Relaxed structures: amorphous Sb13Si11Se76

A learned potential made each cell by melting and quenching, and DFT then relaxed it at 0 K.

A cell of the glass, with its volume free (Sb12Se74Si11), relaxed in r2SCAN+rVV10:
97
Lattice="14.297 0 0 0 14.297 0 0 0 14.297" pbc="T T T"
Sb 12.405 10.817 0.199
Si 10.544 3.337 0.444
Se 12.295 1.865 0.526
Sb 8.387 6.85 0.488
Sb 7.238 13.545 0.742
Se 5.664 4.813 0.758
Si 11.434 6.052 1.419
Se 10.466 8.107 1.447
Sb 4.288 2.7 1.635
Se 8.079 11.075 1.761
Se 0.053 10.204 1.879
Se 0.246 13.952 1.929
Se 3.286 7.133 2.027
Se 5.271 12.458 2.021
Se 13.607 6.133 2.136
Se 3.464 14.071 2.074
Se 11.364 12.147 2.277
Se 10.172 4.452 2.459
Si 5.345 6.227 2.483
Se 7.047 7.728 2.558
Si 13.566 12.091 2.886
Se 6.458 2.248 3.257
Se 0.51 2.956 3.312
Se 2.696 3.756 3.562
Se 3.205 8.508 3.95
Si 8.435 11.376 3.967
Se 0.493 0.741 4.086
Se 13.435 7.153 4.237
Se 5.257 5.341 4.594
Se 10.268 10.143 4.603
Se 5.351 0.86 4.665
Se 8.457 13.507 4.704
Se 14.035 11.997 5.088
Se 6.786 10.342 5.252
Si 3.734 6.845 5.443
Se 12.093 1.264 5.729
Se 9.224 6.55 5.738
Se 12.908 5.42 5.785
Se 3.837 2.183 5.939
Sb 11.79 12.956 6.139
Se 3.167 11.098 6.461
Se 2.099 5.837 6.563
Si 11.163 6.491 6.776
Sb 9.069 9.331 6.776
Sb 7.113 12.436 6.902
Se 5.134 7.8 7.055
Se 11.811 8.719 7.32
Se 8.885 2.649 7.517
Se 3.99 0.458 7.574
Se 1.543 0.049 7.673
Se 11.076 1.821 7.797
Si 4.127 9.713 8.028
Se 7.323 0.969 8.146
Se 9.305 11.77 8.078
Si 2.14 12.199 8.211
Se 13.181 13.245 8.446
Se 5.515 4.093 8.593
Se 11.148 5.409 8.827
Se 0.12 11.243 8.773
Sb 3.493 6.422 8.864
Se 5.87 10.655 9.028
Sb 8.539 5.985 9.071
Se 2.47 8.899 9.359
Se 0.693 3.189 9.86
Se 0.673 5.586 9.923
Sb 11.646 8.197 9.941
Se 3.688 12.497 9.917
Sb 4.317 2.237 10.082
Se 9.102 8.298 10.164
Se 6.671 1.01 10.414
Se 5.893 7.228 10.417
Si 6.039 5.003 10.716
Se 11.672 10.783 10.902
Se 2.088 14.038 10.997
Se 10.909 0.462 11.193
Se 11.503 2.685 11.214
Se 8.202 4.544 11.261
Se 8.202 12.381 11.304
Se 13.803 2.645 11.796
Se 4.416 4.111 11.999
Se 1.357 6.045 12.158
Se 4.084 8.93 12.308
Se 9.862 10.932 12.361
Se 0.487 9.612 12.454
Se 13.953 7.41 12.931
Se 6.558 12.098 12.901
Se 2.484 12.984 13.078
Se 7.509 8.817 13.158
Se 13.241 13.015 13.467
Se 11.39 5.203 13.59
Se 5.536 1.117 13.693
Sb 10.833 14.281 13.819
Se 2.337 9.687 13.851
Se 8.775 2.281 13.982
Si 3.41 0.439 14.123
Se 2.191 2.326 14.152
Se 5.433 8.53 14.213

A cell of the glass, with its volume free (Sb14Se78Si11), relaxed in r2SCAN+rVV10:
103
Lattice="14.629 0 0 0 14.629 0 0 0 14.629" pbc="T T T"
Se 2.391 5.658 0.029
Si 12.36 11.298 0.029
Se 1.85 12.868 0.016
Se 9.768 7.09 0.085
Se 10.684 0.182 0.419
Se 13.281 9.247 0.376
Se 5.966 12.222 0.408
Se 6.039 7.896 0.731
Se 3.431 14.534 0.654
Sb 12.552 5.262 0.797
Se 1.897 1.656 1.007
Se 2.175 7.833 1.182
Se 6.991 14.318 1.241
Sb 7.485 4.884 1.47
Se 10.711 3.712 1.726
Se 12.629 12.356 2.013
Se 4.94 4.761 2.091
Se 14.615 4.273 2.172
Si 10.005 7.365 2.386
Se 5.042 11.388 2.376
Se 9.932 9.687 2.476
Se 0.796 0.344 2.723
Se 7.844 2.599 2.712
Se 13.249 1.063 2.757
Sb 13.285 9.972 2.906
Sb 6.451 9.199 3.028
Se 12.025 6.69 3.101
Sb 5.321 2.43 3.153
Se 1.179 10.621 3.21
Se 8.288 6.394 3.542
Se 13.519 3.131 3.874
Se 4.175 8.182 3.857
Sb 9.229 13.283 4.024
Se 10.218 9.976 4.8
Se 1.169 7.005 4.884
Se 7.347 0.123 5.08
Se 2.91 0.699 5.339
Se 8.271 11.215 5.286
Sb 1.588 9.556 5.518
Se 5.724 3.305 5.61
Se 9.913 3.051 5.926
Se 2.061 3.867 5.899
Se 4.954 7.236 5.886
Se 10.72 14.107 6.009
Se 13.742 9.098 6.341
Si 9.043 0.975 6.369
Si 3.837 2.471 6.475
Se 13.071 11.387 6.518
Se 3.737 13.479 6.554
Se 14.306 1.024 6.815
Sb 2.69 6.335 6.811
Se 13.204 4.775 6.875
Se 0.602 12.234 6.855
Se 5.141 10.685 7.04
Se 7.987 8.53 7.249
Se 10.889 7.035 7.841
Sb 0.287 3.221 8.042
Si 9.115 3.414 8.031
Se 7.526 5.057 7.994
Sb 6.274 12.675 8.343
Se 8.214 1.354 8.476
Se 12.663 1.402 8.49
Si 6.288 9.387 8.509
Si 8.755 6.89 8.639
Se 4.126 2.125 8.674
Si 12.036 5.29 8.779
Sb 2.695 14.433 8.857
Se 1.053 11.704 9.148
Sb 0.385 7.704 9.349
Se 2.37 9.78 9.318
Se 5.111 7.611 9.37
Se 10.604 3.768 9.726
Se 2.883 4.583 10.063
Se 7.134 10.819 10.063
Se 4.55 13.233 10.182
Se 10.934 10.676 10.304
Se 13.289 0.129 10.434
Se 13.436 5.612 10.474
Se 8.8 7.26 10.882
Se 6.439 4.106 11.062
Se 2.247 6.648 11.223
Se 14.16 9.295 11.186
Se 10.042 14 11.316
Se 11.884 8.811 11.384
Se 2.118 0.825 11.686
Sb 6.38 7.938 11.673
Se 14.348 1.509 11.968
Se 5.512 2.2 12.032
Si 11.09 12.084 12.087
Sb 3.088 3.141 12.293
Se 7.996 13.591 12.432
Se 2.657 12.059 12.632
Se 5.792 5.644 12.785
Se 13.243 12.375 12.841
Se 0.803 5.862 13.001
Se 12.268 3.257 13.159
Se 3.978 10.206 13.291
Se 8.555 2.449 13.53
Se 10.15 11.281 14.003
Se 1.877 9.268 14.082
Si 8.538 0.275 14.249
Si 10.669 2.409 14.448
Se 8.029 8.708 14.387

A cell of the glass, with its volume free (Sb12Se74Si11), relaxed in r2SCAN+rVV10:
97
Lattice="14.3514 0 0 0 14.3514 0 0 0 14.3514" pbc="T T T"
Se 5.746 5.235 0.639
Se 11.057 7.744 0.654
Se 11.497 11.46 0.837
Si 8.446 1.088 0.853
Se 2.605 7.399 1.07
Sb 1.84 10.351 1.142
Se 0.533 12.71 1.062
Se 8.157 9.989 1.319
Si 10.372 9.662 1.678
Se 7.523 2.773 2.074
Sb 6.153 7.393 2.055
Si 13.326 11.553 2.253
Sb 11.905 0.178 2.427
Se 14.159 1.543 2.443
Se 13.044 5.085 2.411
Se 8.649 13.756 2.439
Se 14.232 9.515 2.648
Se 4.643 0.283 2.741
Se 8.416 6.246 2.813
Se 2.369 4.145 2.986
Se 5.169 10.836 3.018
Si 2.872 6.396 3.083
Si 12.908 3.075 3.547
Sb 6.919 0.909 3.842
Sb 7.662 10.951 3.796
Se 10.897 2.112 3.885
Si 0.453 5.049 3.888
Se 10.768 9.368 3.913
Si 4.612 12.78 4.086
Se 4.778 6.837 4.198
Se 12.763 12.665 4.161
Si 9.196 7.686 4.379
Se 1.252 7.035 4.588
Se 2.446 12.584 4.756
Se 5.619 3.33 4.958
Se 7.468 8.788 5.353
Se 13.84 3.799 5.525
Se 10.41 6.113 5.568
Se 6.148 13.051 5.711
Sb 2.588 10.187 5.822
Se 10.211 13.782 5.909
Se 7.439 4.334 5.974
Se 2.494 1.875 6.14
Se 12.283 7.483 6.138
Se 0.029 10.127 6.226
Se 8.46 0.906 6.602
Se 9.625 11.678 6.776
Si 4.293 2.993 6.922
Se 9.732 2.749 7.296
Se 0.463 13.561 7.637
Se 4.097 5.152 7.66
Sb 3.105 14.255 7.767
Si 0.575 11.332 8.087
Se 0.75 6.726 8.322
Se 5.398 1.733 8.39
Se 13.218 1.955 8.434
Se 12.831 7.039 8.409
Se 2.762 10.741 8.4
Se 5.877 8.85 8.603
Sb 6.489 4.691 8.707
Se 7.516 7.164 8.754
Se 10.975 1.641 9.035
Se 9.532 11.871 9.141
Sb 11.953 12.824 9.299
Se 1.219 4.51 9.374
Se 13.529 10.778 9.795
Se 13.439 3.849 9.884
Se 2.595 1.307 10.007
Se 9.49 5.025 10.167
Se 4.618 8.459 10.507
Se 8.372 1.654 10.649
Se 6.361 12.91 10.634
Se 0.7 0.144 10.834
Se 5.694 4.485 11.499
Se 11.609 8.455 11.478
Se 12.592 6.341 11.721
Se 11.541 13.592 11.787
Si 7.85 14.187 11.874
Sb 10.222 3.013 12.011
Sb 7.914 5.952 11.973
Se 4.407 13.102 11.959
Se 1.354 8.297 12.112
Se 9.477 12.57 12.264
Se 6.106 8.875 12.354
Se 0.395 1.368 12.808
Sb 4.179 6.133 13.118
Se 9.881 8.349 13.063
Se 0.714 10.307 13.15
Se 2.308 4.253 13.262
Se 0.017 6.747 13.254
Se 3.827 2.487 13.418
Se 6.753 0.623 13.724
Se 8.966 4.396 13.756
Se 4.587 9.861 13.837
Se 5.125 12.147 13.976
Se 2.308 0.804 14.058
Se 10.456 1.308 14.236

A cell of the glass, with its volume free (Sb14Se78Si11), relaxed in r2SCAN+rVV10:
103
Lattice="14.6208 0 0 0 14.6208 0 0 0 14.6208" pbc="T T T"
Se 6.766 6.582 0.001
Se 12.912 2.353 0.526
Sb 5.076 4.684 0.639
Sb 0.454 3.748 0.744
Se 10.197 8.631 0.734
Sb 6.299 0.704 1.281
Se 5.315 12.333 1.321
Se 7.754 2.966 1.521
Se 10.444 5.092 1.736
Se 2.058 12.265 1.826
Si 14.471 12.305 1.825
Se 6.088 8.968 2.137
Se 13.341 10.265 2.082
Sb 12.546 6.542 2.249
Si 11.837 3.344 2.301
Se 2.425 8.566 2.468
Se 2.505 1.712 2.621
Se 9.749 9.326 2.966
Se 4.664 0.967 3.292
Se 10.824 1.575 3.299
Se 5.487 11.004 3.317
Se 13.684 13.812 3.316
Se 7.756 14.446 3.262
Si 8.548 1.987 3.424
Se 13.474 4.428 3.478
Se 5.291 6.002 3.487
Se 7.815 8.094 3.466
Si 3.4 7.2 4.013
Sb 2.829 10.508 4.219
Sb 1.455 14.405 4.177
Se 1.94 5.59 4.658
Sb 4.083 4.028 4.918
Se 7.793 3.102 5.249
Se 11.959 7.497 5.227
Se 0.321 1.962 5.254
Se 14.397 9.513 5.257
Se 10.331 5.766 5.549
Se 4.098 8.646 5.625
Se 12.786 11.378 5.846
Se 9.71 13.079 5.821
Se 4.604 12.443 6.105
Se 12.93 1.297 6.28
Sb 7.237 0.93 6.685
Se 3.899 1.624 6.702
Sb 7.78 11.427 6.74
Se 9.544 9.403 6.823
Se 14.021 4.732 7.058
Se 5.034 5.079 7.113
Si 13.192 6.817 7.061
Se 0.268 8.368 7.212
Se 9.72 0.279 7.304
Se 1.099 13.44 7.323
Si 3.17 12.604 7.776
Si 10.176 5.699 7.857
Se 12.129 10.906 7.956
Si 4.888 3.055 8.13
Se 6.199 9.147 8.337
Se 10.417 3.525 8.435
Se 2.854 10.381 8.36
Se 13.375 1.327 8.593
Se 8.133 6.249 8.64
Si 8.389 8.521 8.561
Sb 1.973 0.813 8.944
Se 6.903 2.253 8.883
Se 11.77 7.036 8.852
Se 1.854 4.375 9.148
Se 7.913 12.457 9.122
Sb 12.874 3.82 9.262
Se 13.426 12.339 9.494
Se 3.898 13.747 9.601
Se 1.051 10.46 9.885
Se 3.709 3.184 10.134
Se 3.431 7.555 10.201
Sb 6.078 10.984 10.203
Se 9.498 9.306 10.424
Se 1.608 6.154 10.652
Se 10.717 1.962 11.227
Se 5.296 6.509 11.189
Se 12.246 11.516 11.195
Se 1.056 14.571 11.342
Se 7.557 9.362 11.738
Se 7.519 4.139 11.893
Se 14.361 1.775 11.969
Se 1.601 11.192 12.035
Se 9.993 13.191 12.23
Se 10.748 5.755 12.317
Se 13.001 5.25 12.429
Se 11.442 0.299 12.761
Se 6.264 12.992 12.763
Se 1.343 3.234 12.941
Se 13.303 9.181 13.045
Sb 9.714 3.453 13.122
Se 5.835 3.112 13.156
Se 1.017 9.22 13.198
Si 5.011 7.306 13.326
Se 4.693 9.596 13.361
Se 8.149 14.103 13.576
Se 3.199 6.281 14.249
Se 10.412 10.727 14.255
Sb 6.829 10.878 14.313
Se 13.675 12.796 14.312
Se 14.024 6.088 14.503
Si 12.703 10.787 14.601

A cell of the glass, with its volume free (Sb12Se74Si11), relaxed in r2SCAN+rVV10:
97
Lattice="14.6273 0 0 0 14.6273 0 0 0 14.6273" pbc="T T T"
Se 3.562 13.266 0.148
Se 2.662 2.302 0.427
Se 6.526 6.701 0.532
Se 0.253 14.115 0.918
Se 4.4 5.882 1.032
Se 12.679 0.253 1.202
Sb 11.858 6.358 1.235
Se 7.737 3.345 1.485
Se 10.175 12.068 1.502
Se 3.866 11.668 1.848
Se 12.291 3.832 1.852
Se 8.007 5.608 2.019
Sb 3.461 0.434 2.088
Se 1.022 5.966 2.116
Sb 12.301 10.72 2.05
Se 1.656 10.906 2.118
Se 6.049 0.481 2.231
Se 13.789 7.226 2.809
Se 0.664 12.85 2.924
Sb 0.692 3.59 3.239
Se 10.951 9.212 3.703
Se 3.373 3.313 3.848
Se 4.394 8.685 3.908
Se 10.566 0.4 4.042
Si 6.245 0.537 4.499
Se 12.1 2.08 4.764
Se 9.784 5.091 4.789
Se 10.643 11.314 4.84
Se 0.831 0.967 5.222
Se 7.392 2.371 5.205
Se 7.66 13.501 5.222
Se 5.867 5.348 5.35
Se 7.789 8.241 5.441
Se 1.158 8.279 5.35
Si 2.95 1.861 5.507
Se 14.352 4.507 5.518
Si 5.601 7.601 5.509
Si 8.936 0.752 5.607
Se 4.362 0.096 5.7
Si 3.169 9.217 5.781
Si 7.993 6.01 5.89
Se 3.387 11.487 6.023
Se 14.332 11.904 6.162
Si 0.456 2.704 6.725
Sb 12.281 0.561 6.874
Se 11.525 7.291 7.051
Sb 14.223 9.424 7.076
Se 11.116 11.07 7.111
Sb 10.712 4.775 7.213
Se 4.363 8.077 7.374
Si 1.605 11.868 7.427
Se 2.608 2.905 7.516
Se 9.836 1.203 7.643
Se 9.056 10.343 8.024
Se 8.342 5.386 8.051
Se 13.611 2.252 8.389
Se 1.623 13.905 8.471
Se 1.374 10.116 8.847
Se 8.118 12.282 8.84
Se 1.259 5.375 8.948
Se 11.362 7.767 9.337
Se 5.335 14.078 9.345
Se 5.439 3.38 9.971
Se 5.898 9.925 10.133
Si 3.204 13.734 10.112
Se 13.514 7.957 10.244
Se 12.244 13.513 10.155
Se 14.24 5.709 10.511
Se 9.565 3.282 10.644
Si 5.181 1.297 10.748
Sb 3.373 5.63 10.683
Se 10.212 14.312 11.041
Se 8.9 12.378 11.074
Se 5.804 6.459 11.345
Se 2.901 11.834 11.302
Se 2.617 8.036 11.37
Se 3.028 0.934 11.46
Si 4.827 8.525 11.588
Se 10.911 4.866 11.833
Se 8.44 7.93 11.788
Sb 5.423 11.688 12.004
Se 14.486 1.081 12.059
Se 13.632 13.546 12.061
Se 6.803 0.9 12.305
Sb 7.593 3.381 12.387
Se 12.612 2.483 12.506
Se 2.281 4.397 12.633
Se 10.953 10.333 12.905
Se 9.337 6.084 13.063
Se 8.776 9.605 13.409
Se 5.037 9.615 13.579
Se 13.309 6.105 13.733
Sb 4.444 3.857 14.009
Se 9.228 2.771 14.396
Sb 13.926 3.675 14.437
Se 12.41 9.292 14.41
Se 11.351 13.392 14.565

A cell of the glass, with its volume free (Sb14Se78Si11), relaxed in r2SCAN+rVV10:
103
Lattice="14.6859 0 0 0 14.6859 0 0 0 14.6859" pbc="T T T"
Se 4.008 11.009 0.032
Se 7.629 9.175 0.065
Sb 1.956 13.907 0.123
Se 6.587 2.811 0.398
Sb 6.365 11.792 0.703
Se 11.539 10.386 1.11
Se 0.591 1.039 1.45
Se 5.588 14.197 1.37
Si 12.261 8.255 1.488
Se 9.473 13.587 1.526
Sb 11.752 0.204 1.832
Se 4.448 4.833 1.793
Se 10.547 6.765 1.799
Se 10.821 2.647 1.859
Si 0.221 7.09 1.878
Se 2.326 7.94 2.035
Se 0.827 11.117 2.072
Se 0.585 4.899 2.48
Si 2.665 5.784 2.804
Sb 8.116 9.121 2.756
Se 10.454 10.529 3.187
Se 6.7 11.29 3.247
Se 3.401 1.591 3.433
Se 5.59 7.452 3.446
Se 13.493 8.035 3.4
Se 14.139 12.392 3.468
Se 2.93 13.96 3.749
Sb 7.83 1.253 3.755
Se 13.416 2.055 4.353
Sb 11.111 3.255 4.362
Se 6.365 3.272 4.695
Se 3.575 10.792 4.962
Se 1.039 13.456 5.004
Se 3.219 5.829 5.056
Si 4.944 1.585 5.182
Se 6.246 14.401 5.223
Se 9.107 7.138 5.252
Sb 5.623 9.037 5.337
Se 1.71 9.52 5.278
Se 9.811 1.277 5.434
Se 8.371 9.309 5.809
Sb 12.798 10.359 5.788
Se 1.431 4.827 6.198
Se 12.643 6.669 6.233
Se 12.339 12.885 6.168
Se 14.077 2.285 6.593
Se 6.083 5.639 6.778
Se 0.228 6.785 6.868
Se 8.426 5.774 7.044
Se 3.671 1.817 7.091
Se 0.477 10.477 7.062
Se 9.062 12.986 7.157
Se 3.172 14.164 7.244
Se 5.269 7.704 7.586
Se 12.636 0.912 7.864
Se 11.324 9.936 7.935
Si 11.07 12.187 7.943
Se 11.524 6.015 8.214
Se 6.028 11.586 8.323
Se 10.971 2.339 8.656
Si 7.554 13.178 8.85
Se 6.655 0.605 8.899
Sb 13.63 4.534 9.11
Se 2.976 9.999 9.29
Se 13.992 12.913 9.535
Se 3.119 6.499 9.618
Se 2.902 13.86 9.551
Se 14.345 8.248 9.791
Se 8.448 4.916 9.931
Se 11.659 13.189 9.937
Se 1.312 2.951 10.131
Se 8.568 7.219 10.332
Sb 4.452 11.856 10.351
Se 12.047 3.124 10.605
Se 10.826 7.446 10.923
Si 3.442 8.416 10.857
Se 8.327 13.016 11.003
Si 7.307 0.394 11.057
Se 14.204 6.28 11.111
Se 13.32 9.794 11.288
Sb 2.079 4.891 11.409
Se 14.669 11.673 11.421
Se 5.555 8.747 11.649
Se 8.925 1.846 11.698
Sb 7.868 4.177 12.364
Se 5.505 0.37 12.469
Se 4.464 4.644 12.48
Se 1.185 0.502 12.637
Se 2.16 8.43 12.739
Se 10.612 8.359 13.124
Se 10.202 4.565 13.496
Se 13.834 3.581 13.731
Se 12.282 0.395 13.932
Se 1.219 4.658 13.928
Sb 4.459 8.509 14.036
Si 14.347 1.361 14.091
Se 8.92 0.122 14.208
Si 9.761 6.605 14.321
Si 6.695 0.652 14.438
Sb 3.944 3.135 14.544
Se 7.492 6.785 14.604
Se 13.786 7.539 14.631
Se 0.191 12 14.68
